Relaxed structures: P63/mmc RhTe(10-11) on P63/mmc BN(0001)

3 cells of RhTe(10-11) on 15 of BN(0001), with [01-1-1] along [7-5-20]; the film is strained by +4.1% and −2.5% in the plane and −0.5% along its normal. The learned potential PET-MAD placed the film on the substrate, for up to three pairs of terminations. DFT then relaxed up to 6 Å on each side of the interface, with the rest of the substrate held and the rest of the film rigid, and the same atoms of each slab alone.

The interface (90 B, 90 N, 24 Rh and 24 Te atoms), relaxed in r2SCAN+rVV10:
228
Lattice="-2.5023 8.6682 0 -8.758 -2.1671 0 0 0 43.2" pbc="T T F"
N -7.49 -1.444 6.611
B -8.741 -0.722 6.611
B -6.239 -0.722 6.611
B -3.737 -0.722 6.611
N -8.741 0.723 6.611
N -6.239 0.723 6.611
N -3.737 0.723 6.611
N -1.235 0.723 6.611
B -7.49 1.445 6.611
B -4.988 1.445 6.611
B -2.486 1.445 6.611
N -9.993 2.89 6.611
N -7.49 2.89 6.611
N -4.988 2.89 6.611
N -2.486 2.89 6.611
B -8.741 3.612 6.611
B -6.239 3.612 6.611
B -3.737 3.612 6.611
B -1.234 3.612 6.611
N -8.741 5.057 6.611
N -6.239 5.057 6.611
N -3.737 5.057 6.611
B -9.992 5.779 6.611
B -7.49 5.779 6.611
B -4.988 5.779 6.611
B -2.486 5.779 6.611
N -7.49 7.224 6.611
N -4.988 7.224 6.611
N -2.486 7.224 6.611
B -3.737 7.946 6.611
B -7.516 -1.454 9.934
N -8.768 -0.732 9.934
N -6.265 -0.732 9.934
N -3.763 -0.732 9.934
B -8.768 0.713 9.934
B -6.265 0.713 9.934
B -3.763 0.713 9.934
B -1.261 0.713 9.934
N -7.517 1.436 9.934
N -5.014 1.436 9.934
N -2.512 1.436 9.934
B -10.019 2.88 9.934
B -7.516 2.88 9.934
B -5.014 2.88 9.934
B -2.512 2.88 9.934
N -8.768 3.603 9.934
N -6.265 3.603 9.934
N -3.763 3.603 9.934
N -1.261 3.603 9.934
B -8.768 5.047 9.934
B -6.265 5.047 9.934
B -3.763 5.047 9.934
N -10.019 5.77 9.934
N -7.517 5.77 9.934
N -5.014 5.77 9.934
N -2.512 5.77 9.934
B -7.516 7.214 9.934
B -5.014 7.214 9.934
B -2.512 7.214 9.934
N -3.763 7.937 9.934
N -7.507 -1.445 13.303
B -8.758 -0.722 13.303
B -6.256 -0.722 13.303
B -3.753 -0.722 13.303
N -8.758 0.722 13.303
N -6.256 0.722 13.303
N -3.753 0.722 13.303
N -1.251 0.722 13.303
B -7.507 1.445 13.303
B -5.005 1.445 13.303
B -2.502 1.445 13.303
N -10.009 2.889 13.303
N -7.507 2.889 13.303
N -5.005 2.889 13.303
N -2.502 2.889 13.303
B -8.758 3.612 13.303
B -6.256 3.612 13.303
B -3.753 3.612 13.303
B -1.251 3.612 13.303
N -8.758 5.056 13.303
N -6.256 5.056 13.303
N -3.753 5.056 13.303
B -10.009 5.779 13.303
B -7.507 5.779 13.303
B -5.005 5.779 13.303
B -2.502 5.779 13.303
N -7.507 7.223 13.303
N -5.005 7.223 13.303
N -2.502 7.223 13.303
B -3.753 7.946 13.303
B -7.507 -1.445 16.538
N -8.758 -0.722 16.538
N -6.256 -0.722 16.538
N -3.753 -0.722 16.538
B -8.758 0.722 16.538
B -6.256 0.722 16.538
B -3.753 0.722 16.538
B -1.251 0.722 16.538
N -7.507 1.445 16.538
N -5.005 1.445 16.538
N -2.502 1.445 16.538
B -10.009 2.889 16.538
B -7.507 2.889 16.538
B -5.005 2.889 16.538
B -2.502 2.889 16.538
N -8.758 3.612 16.538
N -6.256 3.612 16.538
N -3.753 3.612 16.538
N -1.251 3.612 16.538
B -8.758 5.056 16.538
B -6.256 5.056 16.538
B -3.753 5.056 16.538
N -10.009 5.779 16.538
N -7.507 5.779 16.538
N -5.005 5.779 16.538
N -2.502 5.779 16.538
B -7.507 7.223 16.538
B -5.005 7.223 16.538
B -2.502 7.223 16.538
N -3.753 7.946 16.538
N -7.527 -1.423 19.862
B -8.778 -0.7 19.862
B -6.276 -0.701 19.862
B -3.774 -0.702 19.861
N -8.778 0.744 19.862
N -6.276 0.744 19.862
N -3.773 0.743 19.86
N -1.271 0.744 19.861
B -7.527 1.466 19.862
B -5.024 1.466 19.861
B -2.522 1.466 19.861
N -10.03 2.911 19.861
N -7.527 2.911 19.861
N -5.025 2.91 19.862
N -2.523 2.911 19.861
B -8.778 3.633 19.861
B -6.276 3.633 19.862
B -3.774 3.633 19.861
B -1.272 3.633 19.861
N -8.779 5.078 19.86
N -6.276 5.078 19.862
N -3.774 5.078 19.862
B -10.029 5.801 19.861
B -7.527 5.8 19.861
B -5.025 5.8 19.862
B -2.523 5.8 19.861
N -7.527 7.245 19.861
N -5.024 7.245 19.861
N -2.522 7.245 19.862
B -3.773 7.967 19.861
N -3.808 -0.68 23.143
B -3.809 0.764 23.148
N -2.559 1.487 23.129
N -8.814 3.655 23.123
B -8.814 5.099 23.148
B -7.562 -1.402 23.176
N -8.813 -0.68 23.173
N -6.31 -0.68 23.172
B -8.813 0.764 23.171
B -6.311 0.764 23.177
B -1.307 0.765 23.159
N -7.562 1.487 23.174
N -5.06 1.487 23.175
B -10.064 2.932 23.152
B -7.563 2.931 23.159
B -5.06 2.931 23.177
B -2.558 2.931 23.155
N -6.311 3.653 23.174
N -3.808 3.654 23.171
N -1.306 3.654 23.165
B -6.311 5.098 23.167
B -3.809 5.098 23.175
N -10.065 5.821 23.17
N -7.562 5.82 23.155
N -5.06 5.82 23.172
N -2.558 5.821 23.169
B -7.562 7.265 23.157
B -5.06 7.265 23.162
B -2.558 7.266 23.172
N -3.809 7.988 23.171
Te -1.952 1.827 26.586
Te -8.621 3.266 26.59
Te -6.548 6.885 26.58
Te -6.964 -0.101 26.854
Te -4.875 3.519 26.855
Te -2.796 7.123 26.855
Rh -4.507 0.895 27.035
Rh -2.418 4.504 27.041
Rh -9.097 5.943 27.037
Rh -2.312 -0.378 28.233
Rh -8.983 1.067 28.239
Rh -6.895 4.685 28.235
Te -4.31 0.778 29.542
Te -2.225 4.39 29.545
Te -8.898 5.836 29.543
Rh -6.829 -0.176 29.59
Rh -4.744 3.436 29.592
Rh -2.659 7.048 29.592
Te -0.696 1.097 29.87
Te -7.367 2.544 29.87
Te -5.282 6.156 29.869
Rh -2.742 2.28 31.174
Rh -9.413 3.728 31.174
Rh -7.328 7.339 31.174
Te -6.868 -0.154 32.401
Te -4.783 3.458 32.401
Te -2.698 7.07 32.401
Rh -0.671 1.083 32.631
Rh -7.344 2.528 32.631
Rh -5.259 6.14 32.631
Te -3.239 0.162 32.78
Te -1.154 3.773 32.78
Te -7.827 5.218 32.78
Rh -5.261 1.325 34.069
Rh -3.176 4.936 34.069
Rh -9.849 6.381 34.069
Rh -3.197 0.143 35.394
Te -0.654 1.076 35.368
Te -7.326 2.521 35.368
Rh -1.112 3.755 35.394
Rh -7.785 5.2 35.394
Te -5.241 6.132 35.368
Te -5.658 -0.845 35.855
Te -3.573 2.766 35.855
Te -10.246 4.211 35.855
Rh -7.737 0.348 36.601
Rh -5.651 3.96 36.601
Rh -3.566 7.571 36.601

The strained slab of P63/mmc RhTe(10-11) alone (24 Rh and 24 Te atoms), relaxed in r2SCAN+rVV10:
48
Lattice="-2.5023 8.6682 0 -8.758 -2.1671 0 0 0 24" pbc="T T F"
Te -1.973 1.84 6.996
Te -8.645 3.285 6.996
Te -6.56 6.897 6.996
Te -6.966 -0.093 7.299
Te -4.881 3.519 7.299
Te -2.796 7.13 7.299
Rh -4.51 0.896 7.493
Rh -2.425 4.508 7.493
Rh -9.097 5.952 7.493
Rh -2.312 -0.369 8.662
Rh -8.985 1.076 8.662
Rh -6.9 4.687 8.662
Rh -6.833 -0.167 10.035
Te -4.306 0.783 9.994
Rh -4.748 3.444 10.034
Te -2.221 4.395 9.994
Te -8.894 5.839 9.994
Rh -2.663 7.056 10.034
Te -0.697 1.106 10.305
Te -7.369 2.55 10.305
Te -5.284 6.162 10.305
Rh -2.742 2.29 11.621
Rh -9.415 3.735 11.621
Rh -7.329 7.346 11.621
Te -6.87 -0.145 12.844
Te -4.785 3.467 12.844
Te -2.7 7.079 12.844
Rh -0.673 1.092 13.074
Rh -7.346 2.537 13.074
Rh -5.261 6.149 13.074
Te -3.241 0.171 13.222
Te -1.156 3.782 13.222
Te -7.829 5.227 13.222
Rh -5.263 1.334 14.512
Rh -3.178 4.945 14.512
Rh -9.851 6.39 14.512
Rh -3.2 0.152 15.837
Te -0.656 1.085 15.811
Te -7.328 2.53 15.811
Rh -1.114 3.764 15.837
Rh -7.787 5.209 15.837
Te -5.243 6.141 15.811
Te -5.66 -0.837 16.298
Te -3.575 2.775 16.298
Te -10.248 4.22 16.298
Rh -7.739 0.357 17.044
Rh -5.653 3.968 17.044
Rh -3.568 7.58 17.044

The interface (90 B, 90 N, 24 Rh and 24 Te atoms), relaxed in r2SCAN+rVV10:
228
Lattice="-2.5023 8.6682 0 -8.758 -2.1671 0 0 0 43.2" pbc="T T F"
N -7.49 -1.444 6.997
B -8.741 -0.722 6.998
B -6.239 -0.722 6.998
B -3.737 -0.722 6.998
N -8.741 0.723 6.997
N -6.239 0.723 6.997
N -3.737 0.723 6.997
N -1.235 0.723 6.997
B -7.49 1.445 6.998
B -4.988 1.445 6.998
B -2.486 1.445 6.998
N -9.993 2.89 6.997
N -7.49 2.89 6.997
N -4.988 2.89 6.997
N -2.486 2.89 6.997
B -8.741 3.612 6.998
B -6.239 3.612 6.998
B -3.737 3.612 6.998
B -1.234 3.612 6.998
N -8.741 5.057 6.997
N -6.239 5.057 6.997
N -3.737 5.057 6.997
B -9.992 5.779 6.998
B -7.49 5.779 6.998
B -4.988 5.779 6.998
B -2.486 5.779 6.998
N -7.49 7.224 6.997
N -4.988 7.224 6.997
N -2.486 7.224 6.997
B -3.737 7.946 6.998
B -7.516 -1.454 10.321
N -8.768 -0.732 10.321
N -6.265 -0.732 10.321
N -3.763 -0.732 10.321
B -8.768 0.713 10.321
B -6.265 0.713 10.321
B -3.763 0.713 10.321
B -1.261 0.713 10.321
N -7.517 1.436 10.321
N -5.014 1.436 10.321
N -2.512 1.436 10.321
B -10.019 2.88 10.321
B -7.516 2.88 10.321
B -5.014 2.88 10.321
B -2.512 2.88 10.321
N -8.768 3.603 10.321
N -6.265 3.603 10.321
N -3.763 3.603 10.321
N -1.261 3.603 10.321
B -8.768 5.047 10.321
B -6.265 5.047 10.321
B -3.763 5.047 10.321
N -10.019 5.77 10.321
N -7.517 5.77 10.321
N -5.014 5.77 10.321
N -2.512 5.77 10.321
B -7.516 7.214 10.321
B -5.014 7.214 10.321
B -2.512 7.214 10.321
N -3.763 7.937 10.321
N -7.507 -1.445 13.689
B -8.758 -0.722 13.689
B -6.256 -0.722 13.689
B -3.753 -0.722 13.689
N -8.758 0.722 13.689
N -6.256 0.722 13.689
N -3.753 0.722 13.689
N -1.251 0.722 13.689
B -7.507 1.445 13.689
B -5.005 1.445 13.689
B -2.502 1.445 13.689
N -10.009 2.889 13.689
N -7.507 2.889 13.689
N -5.005 2.889 13.689
N -2.502 2.889 13.689
B -8.758 3.612 13.689
B -6.256 3.612 13.689
B -3.753 3.612 13.689
B -1.251 3.612 13.689
N -8.758 5.056 13.689
N -6.256 5.056 13.689
N -3.753 5.056 13.689
B -10.009 5.779 13.689
B -7.507 5.779 13.689
B -5.005 5.779 13.689
B -2.502 5.779 13.689
N -7.507 7.223 13.689
N -5.005 7.223 13.689
N -2.502 7.223 13.689
B -3.753 7.946 13.689
B -7.507 -1.445 16.925
N -8.758 -0.722 16.925
N -6.256 -0.722 16.925
N -3.753 -0.722 16.925
B -8.758 0.722 16.925
B -6.256 0.722 16.925
B -3.753 0.722 16.925
B -1.251 0.722 16.925
N -7.507 1.445 16.925
N -5.005 1.445 16.925
N -2.502 1.445 16.925
B -10.009 2.889 16.925
B -7.507 2.889 16.925
B -5.005 2.889 16.925
B -2.502 2.889 16.925
N -8.758 3.612 16.925
N -6.256 3.612 16.925
N -3.753 3.612 16.925
N -1.251 3.612 16.925
B -8.758 5.056 16.925
B -6.256 5.056 16.925
B -3.753 5.056 16.925
N -10.009 5.779 16.925
N -7.507 5.779 16.925
N -5.005 5.779 16.925
N -2.502 5.779 16.925
B -7.507 7.223 16.925
B -5.005 7.223 16.925
B -2.502 7.223 16.925
N -3.753 7.946 16.925
N -7.499 -1.44 20.238
B -8.751 -0.718 20.241
B -6.249 -0.718 20.24
B -3.746 -0.718 20.242
N -8.751 0.727 20.242
N -6.248 0.727 20.24
N -3.746 0.727 20.246
N -1.244 0.727 20.242
B -7.499 1.449 20.242
B -4.998 1.449 20.242
B -2.495 1.449 20.244
N -10.002 2.894 20.246
N -7.5 2.894 20.243
N -4.997 2.894 20.238
N -2.495 2.894 20.243
B -8.751 3.616 20.242
B -6.248 3.616 20.24
B -3.746 3.616 20.242
B -1.244 3.616 20.244
N -8.751 5.061 20.242
N -6.248 5.061 20.238
N -3.746 5.061 20.238
B -10.002 5.783 20.241
B -7.499 5.783 20.242
B -4.997 5.783 20.239
B -2.495 5.783 20.241
N -7.5 7.228 20.242
N -4.997 7.228 20.243
N -2.495 7.228 20.24
B -3.746 7.95 20.242
B -7.51 -1.435 23.476
N -8.759 -0.714 23.478
N -6.261 -0.712 23.487
B -8.756 0.729 23.541
B -6.26 0.731 23.531
B -1.249 0.729 23.538
N -7.51 1.452 23.548
N -5.009 1.456 23.542
B -5.008 2.901 23.496
N -6.257 3.622 23.496
N -3.76 3.624 23.46
B -8.763 5.079 23.547
B -6.257 5.065 23.488
B -3.759 5.066 23.497
N -10.014 5.79 23.485
N -7.508 5.788 23.474
N -5.008 5.786 23.497
N -2.507 5.789 23.543
B -7.521 7.229 23.549
B -2.505 7.234 23.53
N -3.754 7.957 23.547
N -3.759 -0.713 23.647
B -3.762 0.74 23.596
N -2.505 1.452 23.561
B -10.021 2.901 23.598
B -7.5 2.895 23.596
B -2.513 2.903 23.553
N -8.762 3.625 23.645
N -1.252 3.622 23.564
B -4.999 7.227 23.597
Rh -1.763 2.491 26.073
Rh -8.43 3.85 26.081
Rh -6.273 7.579 26.081
Te -5.85 0.056 27.032
Te -10.458 5.082 27.032
Te -3.79 3.661 27.057
Te -6.771 5.379 27.315
Rh -8.354 -0.931 27.408
Te -2.12 0.334 27.389
Te -8.831 1.709 27.389
Rh -6.288 2.702 27.426
Rh -4.213 6.299 27.427
Rh -4.196 1.47 28.741
Rh -2.09 5.118 28.74
Rh -8.772 6.547 28.745
Te -8.281 -0.966 29.98
Te -6.204 2.647 29.98
Rh -6.623 5.297 30.049
Te -4.116 6.262 29.98
Rh -2.043 0.264 30.112
Rh -8.732 1.683 30.113
Te -4.633 -0.672 30.387
Te -2.556 2.951 30.391
Te -9.215 4.395 30.387
Rh -6.689 0.525 31.613
Rh -4.604 4.136 31.613
Rh -2.518 7.748 31.613
Te -2.048 0.247 32.923
Te -8.721 1.691 32.923
Te -6.636 5.303 32.923
Rh -4.657 -0.655 33.132
Rh -2.571 2.957 33.132
Rh -9.244 4.401 33.132
Te -7.199 -1.591 33.236
Te -5.114 2.02 33.236
Te -3.029 5.632 33.236
Rh -9.211 -0.437 34.565
Rh -7.126 3.175 34.565
Rh -5.041 6.786 34.565
Rh -7.034 -1.696 35.786
Te -4.587 -0.702 35.85
Rh -4.949 1.916 35.786
Te -2.502 2.91 35.85
Te -9.175 4.355 35.85
Rh -2.864 5.528 35.786
Te -7.471 0.965 36.243
Te -5.386 4.577 36.243
Te -3.3 8.189 36.243

The strained slab of P63/mmc RhTe(10-11) alone (24 Rh and 24 Te atoms), relaxed in r2SCAN+rVV10:
48
Lattice="-2.5023 8.6682 0 -8.758 -2.1671 0 0 0 23.04" pbc="T T F"
Rh -2.222 2.335 6.668
Te -10.891 5.261 6.676
Rh -6.61 7.46 6.651
Te -4.347 3.621 6.829
Te -6.207 0.032 7.021
Te -9.076 1.662 7.206
Rh -4.325 6.233 7.486
Rh -8.577 -0.988 7.663
Rh -6.633 2.526 7.7
Te -2.309 0.135 7.768
Te -6.894 5.246 7.809
Rh -9.238 4.038 8.087
Rh -2.568 4.481 8.643
Rh -4.104 1.886 8.892
Rh -8.721 6.808 8.901
Rh -8.769 1.737 9.886
Te -4.038 6.164 10.118
Te -8.287 -0.96 10.217
Te -6.203 2.613 10.235
Rh -2.14 0.223 10.386
Rh -6.711 5.427 10.471
Te -4.667 -0.594 10.593
Te -9.193 4.42 10.632
Te -2.476 2.897 10.655
Rh -6.723 0.549 11.851
Rh -4.638 4.161 11.851
Rh -2.552 7.773 11.851
Te -2.082 0.271 13.162
Te -8.755 1.716 13.162
Te -6.67 5.328 13.162
Rh -4.691 -0.63 13.37
Rh -2.605 2.981 13.37
Rh -9.278 4.426 13.37
Te -7.233 -1.567 13.474
Te -5.148 2.045 13.474
Te -3.063 5.657 13.474
Rh -9.245 -0.413 14.803
Rh -7.16 3.199 14.803
Rh -5.075 6.811 14.803
Rh -7.068 -1.671 16.025
Rh -4.983 1.941 16.025
Rh -2.898 5.552 16.025
Te -4.621 -0.677 16.088
Te -2.536 2.935 16.088
Te -9.209 4.379 16.088
Te -7.505 0.99 16.481
Te -5.42 4.602 16.481
Te -3.334 8.213 16.481
